Relaxed crystal structures

SrHf15O31 (P1), relaxed in r2SCAN:
{"group": "P1", "cell": {"a": 6.851, "b": 7.955, "c": 10.365, "alpha": 90.05, "beta": 90.13, "gamma": 92.01}, "sites": [["Sr", "1a", 0.001, 0.0013, -0.0016], ["Hf", "1a", 0.0034, 0.0113, 0.5029], ["Hf", "1a", 0.0167, 0.443, 0.4629], ["Hf", "1a", 0.0172, 0.4473, 0.9665], ["Hf", "1a", 0.2492, 0.7626, 0.7147], ["Hf", "1a", 0.2622, 0.197, 0.2518], ["Hf", "1a", 0.2687, 0.1976, 0.7559], ["Hf", "1a", 0.2762, 0.758, 0.2232], ["Hf", "1a", 0.4928, 0.5069, 0.5105], ["Hf", "1a", 0.5, 0.5141, 0.0007], ["Hf", "1a", 0.5124, 0.9444, 0.9618], ["Hf", "1a", 0.5205, 0.9523, 0.4665], ["Hf", "1a", 0.7464, 0.2577, 0.2114], ["Hf", "1a", 0.7491, 0.6757, 0.2657], ["Hf", "1a", 0.7551, 0.2618, 0.7155], ["Hf", "1a", 0.7658, 0.6906, 0.7516], ["O", "1a", 0.0386, 0.6345, 0.3113], ["O", "1a", 0.0437, 0.2635, 0.1207], ["O", "1a", 0.0465, 0.6241, 0.8206], ["O", "1a", 0.0511, 0.2423, 0.6054], ["O", "1a", 0.2068, 0.6084, 0.07], ["O", "1a", 0.2145, 0.585, 0.5687], ["O", "1a", 0.2177, 0.9601, 0.3604], ["O", "1a", 0.2497, 0.967, 0.8481], ["O", "1a", 0.2932, 0.3792, 0.3924], ["O", "1a", 0.2964, 0.9766, 0.1198], ["O", "1a", 0.2961, 0.9936, 0.6005], ["O", "1a", 0.2979, 0.3695, 0.9039], ["O", "1a", 0.4514, 0.7003, 0.8575], ["O", "1a", 0.4643, 0.3425, 0.1496], ["O", "1a", 0.4675, 0.335, 0.6486], ["O", "1a", 0.4764, 0.712, 0.363], ["O", "1a", 0.5429, 0.1312, 0.3309], ["O", "1a", 0.5431, 0.7386, 0.6131], ["O", "1a", 0.5504, 0.736, 0.1199], ["O", "1a", 0.5591, 0.1332, 0.8294], ["O", "1a", 0.6946, 0.0745, 0.088], ["O", "1a", 0.7172, 0.463, 0.3674], ["O", "1a", 0.7211, 0.0821, 0.5746], ["O", "1a", 0.7218, 0.4656, 0.8645], ["O", "1a", 0.7632, 0.8519, 0.8936], ["O", "1a", 0.7919, 0.4977, 0.1078], ["O", "1a", 0.795, 0.4867, 0.6045], ["O", "1a", 0.7995, 0.8773, 0.3844], ["O", "1a", 0.9664, 0.8358, 0.6448], ["O", "1a", 0.968, 0.2137, 0.357], ["O", "1a", 0.9809, 0.2311, 0.8448]]}

SrPd3O4 (Pm-3n), relaxed in r2SCAN:
{"group": "Pm-3n", "cell": {"a": 5.845}, "sites": [["Sr", "2a", 0, 0, 0], ["Pd", "6c", 0.25, 0, 0.5], ["O", "8e", 0.25, 0.25, 0.25]]}

Sr4HfO6 (R-3c), relaxed in r2SCAN:
{"group": "R-3c", "cell": {"a": 9.925, "c": 12.12}, "sites": [["Sr", "6a", 0, 0, 0.25], ["Sr", "18e", 0.3571, 0, 0.25], ["Hf", "6b", 0, 0, 0], ["O", "36f", 0.1837, 0.0271, 0.1016]]}

Sr4GeO6 (R-3c), relaxed in r2SCAN:
{"group": "R-3c", "cell": {"a": 9.66, "c": 11.871}, "sites": [["Sr", "6a", 0, 0, 0.25], ["Sr", "18e", 0.3659, 0, 0.25], ["Ge", "6b", 0, 0, 0], ["O", "36f", 0.177, 0.0241, 0.0953]]}

Sr4TiO6 (R-3c), relaxed in r2SCAN:
{"group": "R-3c", "cell": {"a": 9.713, "c": 11.96}, "sites": [["Sr", "6a", 0, 0, 0.25], ["Sr", "18e", 0.3648, 0, 0.25], ["Ti", "6b", 0, 0, 0], ["O", "36f", 0.1787, 0.0246, 0.0975]]}

SrGeO3 (Ia-3), relaxed in PBEsol:
{"group": "Ia-3", "cell": {"a": 12.826}, "sites": [["Sr", "24d", 0.1355, 0, 0.25], ["Sr", "8b", 0.25, 0.25, 0.25], ["Ge", "8a", 0, 0, 0], ["Ge", "24d", 0.8872, 0, 0.25], ["O", "48e", 0.9768, 0.0422, 0.1467], ["O", "48e", 0.8016, 0.9149, 0.1869]]}

Sr3(BO3)2 (R-3c), relaxed in PBEsol:
{"group": "R-3c", "cell": {"a": 9.005, "c": 12.44}, "sites": [["Sr", "18e", 0.3549, 0, 0.25], ["B", "12c", 0, 0, 0.1151], ["O", "36f", 0.1595, 0.0101, 0.1139]]}

Sr3SiO5 (P4/ncc), relaxed in PBEsol:
{"group": "P4/ncc", "origin": 1, "cell": {"a": 6.924, "c": 10.751}, "sites": [["Sr", "8f", 0.1897, 0.1897, 0.25], ["Sr", "4c", 0, 0.5, -0.0093], ["Si", "4b", 0, 0, 0], ["O", "16g", 0.1622, 0.9045, 0.0929], ["O", "4c", 0, 0.5, 0.2177]]}

Sr2Sb2O7 (Fd-3m), relaxed in PBEsol:
{"group": "Fd-3m", "origin": 2, "cell": {"a": 10.609}, "sites": [["Sr", "16d", 0.5, 0.5, 0.5], ["Sb", "16c", 0, 0, 0], ["O", "48f", 0.3203, 0.125, 0.125], ["O", "8b", 0.375, 0.375, 0.375]]}

SrGeO3 (I41/a), relaxed in r2SCAN:
{"group": "I4_1/a", "origin": 2, "cell": {"a": 12.968, "c": 12.774}, "sites": [["Sr", "16f", 0.1234, -0.0011, 0.7492], ["Sr", "8e", 0, 0.25, 0.3764], ["Sr", "8d", 0, 0, 0.5], ["Ge", "8c", 0, 0, 0], ["Ge", "4b", 0, 0.25, 0.625], ["Ge", "4a", 0, 0.25, 0.125], ["Ge", "16f", 0.127, 0.0193, 0.238], ["O", "16f", 0.0364, 0.0688, 0.3237], ["O", "16f", 0.0449, 0.9628, 0.1359], ["O", "16f", 0.223, 0.1149, 0.1954], ["O", "16f", 0.2062, 0.9273, 0.2941], ["O", "16f", 0.9299, 0.1712, 0.5381], ["O", "16f", 0.8969, 0.2122, 0.2116]]}

Sr4MnO6 (R-3c), relaxed in PBEsol:
{"group": "R-3c", "cell": {"a": 9.538, "c": 11.774}, "sites": [["Sr", "6a", 0, 0, 0.25], ["Sr", "18e", 0.3684, 0, 0.25], ["Mn", "6b", 0, 0, 0], ["O", "36f", 0.1775, 0.0238, 0.0956]]}

Sr4CrO6 (R-3c), relaxed in r2SCAN:
{"group": "R-3c", "cell": {"a": 9.638, "c": 11.861}, "sites": [["Sr", "6a", 0, 0, 0.25], ["Sr", "18e", 0.3675, 0, 0.25], ["Cr", "6b", 0, 0, 0], ["O", "36f", 0.1777, 0.0244, 0.0959]]}

Sr4Ta6O19 (I23), relaxed in r2SCAN:
{"group": "I23", "cell": {"a": 9.45}, "sites": [["Sr", "8c", 0.1465, 0.1465, 0.1465], ["Ta", "12e", 0.1621, 0, 0.5], ["O", "12d", 0.3624, 0, 0], ["O", "24f", 0.3379, 0.29, -0.0015], ["O", "2a", 0, 0, 0]]}

Sr4Sb6O19 (I23), relaxed in r2SCAN:
{"group": "I23", "cell": {"a": 9.382}, "sites": [["Sr", "8c", 0.147, 0.147, 0.147], ["Sb", "12e", 0.162, 0, 0.5], ["O", "12d", 0.3599, 0, 0], ["O", "24f", 0.3343, 0.2885, -0.0108], ["O", "2a", 0, 0, 0]]}

Sr4Sb6O19 (I41/amd), relaxed in r2SCAN:
{"group": "I4_1/amd", "origin": 2, "cell": {"a": 7.396, "c": 30.997}, "sites": [["Sr", "16h", 0, 0.0006, 0.1683], ["Sb", "8c", 0, 0, 0], ["Sb", "16h", 0, 0.0035, 0.3322], ["O", "8e", 0, 0.25, 0.3103], ["O", "8e", 0, 0.25, 0.6414], ["O", "8e", 0, 0.25, 0.9766], ["O", "32i", 0.1911, 0.4493, 0.0427], ["O", "16g", 0.6969, 0.9469, 0.875], ["O", "4a", 0, 0.75, 0.125]]}

Sr4Sb6O19 (Pn-3), relaxed in r2SCAN:
{"group": "Pn-3", "origin": 1, "cell": {"a": 9.43}, "sites": [["Sr", "8e", 0.1422, 0.1422, 0.1422], ["Sb", "12g", 0.3382, 0.5, 0], ["O", "12f", 0.3601, 0, 0], ["O", "24h", 0.3362, 0.2889, 0.0082], ["O", "2a", 0, 0, 0]]}
